Relaxed crystal structures

V6OsZn (Pm-3), relaxed in r2SCAN:
{"group": "Pm-3", "cell": {"a": 4.742}, "sites": [["V", "6f", 0.2467, 0, 0.5], ["Os", "1a", 0, 0, 0], ["Zn", "1b", 0.5, 0.5, 0.5]]}

V5OsSi2 (P-4m2), relaxed in r2SCAN:
{"group": "P-4m2", "cell": {"a": 4.636, "c": 4.742}, "sites": [["Os", "1a", 0, 0, 0], ["V", "1d", 0, 0, 0.5], ["V", "4k", 0.2508, 0.5, 0.2506], ["Si", "2g", 0, 0.5, 0.7414]]}

V2OsSi (P42/mmc), relaxed in r2SCAN:
{"group": "P4_2/mmc", "cell": {"a": 4.6, "c": 4.89}, "sites": [["V", "4j", 0.2493, 0, 0], ["Os", "2f", 0.5, 0.5, 0.25], ["Si", "2c", 0, 0.5, 0]]}

V4FeOsSi2 (Pm), relaxed in r2SCAN:
{"group": "Pm", "cell": {"a": 4.64, "b": 4.571, "c": 4.723, "beta": 89.91}, "sites": [["Os", "1b", 0, 0.5, 0.252], ["V", "1b", -0.0007, 0.5, 0.7472], ["Fe", "1a", 0.2622, 0, 0.5116], ["V", "1a", 0.7639, 0, 0.5079], ["V", "2c", 0.5088, 0.2485, 0.004], ["Si", "1a", 0.0089, 0, 1.0018], ["Si", "1b", 0.4986, 0.5, 0.5094]]}

V4FeOsSi2 (Pm), no spin, relaxed in r2SCAN:
{"group": "Pm", "cell": {"a": 4.6, "b": 4.545, "c": 4.727, "beta": 89.75}, "sites": [["Os", "1b", 0, 0.5, 0.252], ["V", "1b", -0.0012, 0.5, 0.747], ["Fe", "1a", 0.2662, 0, 0.5124], ["V", "1a", 0.7644, 0, 0.5086], ["V", "2c", 0.5072, 0.2488, 0.0023], ["Si", "1a", 0.0088, 0, 1.002], ["Si", "1b", 0.4944, 0.5, 0.5084]]}

V3Cr2OsSi2 (Pmm2), relaxed in r2SCAN:
{"group": "Pmm2", "cell": {"a": 4.607, "b": 4.58, "c": 4.729}, "sites": [["Os", "1a", 0, 0, 0.252], ["V", "1a", 0, 0, 0.7489], ["Cr", "2f", 0.2502, 0.5, 0.5086], ["V", "2h", 0.5, 0.2499, 0.0025], ["Si", "1b", 0, 0.5, 1.0016], ["Si", "1c", 0.5, 0, 0.5094]]}

V5OsBeSi (Pmm2), relaxed in r2SCAN:
{"group": "Pmm2", "cell": {"a": 4.579, "b": 4.583, "c": 4.747}, "sites": [["Os", "1a", 0, 0, 0.252], ["V", "1a", 0, 0, 0.7466], ["V", "2f", 0.2499, 0.5, 0.4998], ["V", "2h", 0.5, 0.2485, 0.0018], ["Si", "1b", 0, 0.5, 0.9912], ["Be", "1c", 0.5, 0, 0.5023]]}

V4Os2BeSi (Pm), relaxed in r2SCAN:
{"group": "Pm", "cell": {"a": 4.695, "b": 4.536, "c": 4.699, "beta": 89.45}, "sites": [["Os", "1b", 0, 0.5, 0.255], ["V", "1b", 0.0059, 0.5, 0.7515], ["Os", "1a", 0.2635, 0, 0.5155], ["V", "1a", 0.756, 0, 0.5136], ["V", "2c", 0.5065, 0.251, 0.0088], ["Si", "1a", 1.0001, 0, 1.0082], ["Be", "1b", 0.5059, 0.5, 0.5125]]}

V3Os3Be2 (R32), relaxed in r2SCAN:
{"group": "R32", "cell": {"a": 6.503, "c": 8.052}, "sites": [["Os", "9d", 0.7452, 0, 0], ["V", "9e", 0.2484, 0, 0.5], ["Be", "6c", 0, 0, 0.248]]}

V3MnOs2Be2 (C2), relaxed in r2SCAN:
{"group": "C2", "cell": {"a": 6.58, "b": 6.512, "c": 4.491, "beta": 89.83}, "sites": [["Mn", "2a", 0, 0.253, 0], ["V", "2b", 0, 0.2496, 0.5], ["Os", "4c", 0.8697, 0.8746, 0.2521], ["V", "4c", 0.1254, 0.6255, 0.2515], ["Be", "4c", 0.2488, -0.0003, 0.247]]}

V3OsBe3 (P6mm), relaxed in PBE:
{"group": "P6mm", "cell": {"a": 4.424, "c": 4.67}, "sites": [["Os", "1a", 0, 0, 0.757], ["V", "1a", 0, 0, 0.2577], ["V", "2b", "1/3", "2/3", 0.5031], ["Be", "3c", 0.5, 0, -0.0006]]}

V4Os2BeGe (Pm), relaxed in r2SCAN:
{"group": "Pm", "cell": {"a": 4.712, "b": 4.576, "c": 4.741, "beta": 89.48}, "sites": [["Os", "1b", 0, 0.5, 0.2575], ["V", "1b", 0.007, 0.5, 0.7475], ["Os", "1a", 0.2688, 0, 0.5103], ["V", "1a", 0.7569, 0, 0.5079], ["V", "2c", 0.505, 0.2549, 0.0056], ["Ge", "1a", -0.0021, 0, 0.0018], ["Be", "1b", 0.5058, 0.5, 0.5093]]}

V4Os2BeSi (P1), relaxed in r2SCAN:
{"group": "P1", "cell": {"a": 9.22, "b": 4.697, "c": 4.623, "alpha": 89.8, "beta": 90.02, "gamma": 90.17}, "sites": [["Os", "1a", 0, 0.503, 0.254], ["V", "1a", -0.0004, 0.5015, 0.7479], ["V", "1a", 0.5007, 0.4971, 0.2501], ["V", "1a", 0.5008, 0.4973, 0.7495], ["Os", "1a", 0.2493, 0.2541, 0.9945], ["V", "1a", 0.2503, 0.7457, -0.003], ["Os", "1a", 0.7491, 0.2448, 0.9966], ["V", "1a", 0.75, 0.7407, -0.0016], ["V", "1a", 0.12, -0.0021, 0.4976], ["Os", "1a", 0.3768, 0.9904, 0.499], ["V", "1a", 0.6348, -0.0042, 0.5008], ["V", "1a", 0.8755, -0.0026, 0.4962], ["Si", "1a", -0.0003, 0.9969, 0.9919], ["Si", "1a", 0.5024, 0.9893, -0.0005], ["Be", "1a", 0.2486, 0.4964, 0.4976], ["Be", "1a", 0.7497, 0.5005, 0.4982]]}

V4Os2BeSi (C2), relaxed in r2SCAN:
{"group": "C2", "cell": {"a": 6.542, "b": 6.534, "c": 9.368, "beta": 89.81}, "sites": [["Os", "2a", 0, 0.254, 0], ["Os", "2b", 0, 0.2504, 0.5], ["V", "4c", 0.0017, 0.252, 0.2459], ["Os", "4c", 0.8779, 0.8723, 0.1251], ["V", "4c", 0.1254, 0.6243, 0.1242], ["V", "4c", 0.8729, 0.8758, 0.6269], ["V", "4c", 0.1238, 0.6248, 0.6288], ["Be", "4c", 0.2491, 0.0004, 0.1244], ["Si", "4c", 0.2513, 0.0023, 0.6249]]}

V7Os5Be4 (P2), relaxed in r2SCAN:
{"group": "P2", "cell": {"a": 6.574, "b": 6.525, "c": 4.559, "beta": 89.76}, "sites": [["Os", "1a", 0, 0.254, 0], ["V", "1b", 0, 0.2518, 0.5], ["V", "1c", 0.5, 0.7512, 0], ["V", "1d", 0.5, 0.7505, 0.5], ["Os", "2e", 0.8702, 0.873, 0.2499], ["Os", "2e", 0.3732, 0.3771, 0.253], ["V", "2e", 0.1242, 0.6249, 0.2532], ["V", "2e", 0.6238, 0.1244, 0.2487], ["Be", "2e", 0.2505, -0.0007, 0.25], ["Be", "2e", 0.7492, 0.4999, 0.2489]]}

V3RuOs2Be2 (C2), relaxed in PBE:
{"group": "C2", "cell": {"a": 6.608, "b": 6.551, "c": 4.588, "beta": 89.39}, "sites": [["Ru", "2a", 0, 0.254, 0], ["V", "2b", 0, 0.2504, 0.5], ["Os", "4c", 0.8724, 0.8718, 0.2552], ["V", "4c", 0.1256, 0.6238, 0.2518], ["Be", "4c", 0.2477, 0, 0.248]]}

V3ReOs2Be2 (C2), relaxed in PBE:
{"group": "C2", "cell": {"a": 6.606, "b": 6.562, "c": 4.634, "beta": 89.81}, "sites": [["Re", "2a", 0, 0.254, 0], ["V", "2b", 0, 0.2528, 0.5], ["Os", "4c", 0.8716, 0.8761, 0.251], ["V", "4c", 0.1232, 0.6279, 0.2494], ["Be", "4c", 0.2499, 0.0012, 0.2519]]}

V3RuOs2Be2 (C2), relaxed in r2SCAN:
{"group": "C2", "cell": {"a": 6.523, "b": 6.473, "c": 9.251, "beta": 89.25}, "sites": [["Os", "2a", 0, 0.2548, 0], ["Os", "2b", 0, 0.2568, 0.5], ["V", "4c", 0.0015, 0.2519, 0.2507], ["Os", "4c", 0.8726, 0.8727, 0.1274], ["V", "4c", 0.1235, 0.6245, 0.125], ["Ru", "4c", 0.873, 0.8734, 0.6275], ["V", "4c", 0.1241, 0.6255, 0.6259], ["Be", "4c", 0.248, -0.0001, 0.1234], ["Be", "4c", 0.2474, 0.0009, 0.6242]]}

V3Cr2OsSi2 (C2), relaxed in r2SCAN:
{"group": "C2", "cell": {"a": 6.487, "b": 6.479, "c": 4.711, "beta": 89.84}, "sites": [["Os", "2a", 0, 0.251, 0], ["V", "2b", 0, 0.2502, 0.5], ["Cr", "4c", 0.8753, 0.8721, 0.254], ["V", "4c", 0.1244, 0.6238, 0.2521], ["Si", "4c", 0.2467, -0.0005, 0.2542]]}

V3Cr2OsSi2 (P-4m2), relaxed in r2SCAN:
{"group": "P-4m2", "cell": {"a": 4.159, "c": 5.892}, "sites": [["V", "1a", 0, 0, 0], ["V", "2g", 0, 0.5, 0.2547], ["Cr", "1c", 0.5, 0.5, 0.5], ["Cr", "1d", 0, 0, 0.5], ["Os", "1b", 0.5, 0.5, 0], ["Si", "2g", 0, 0.5, 0.7431]]}
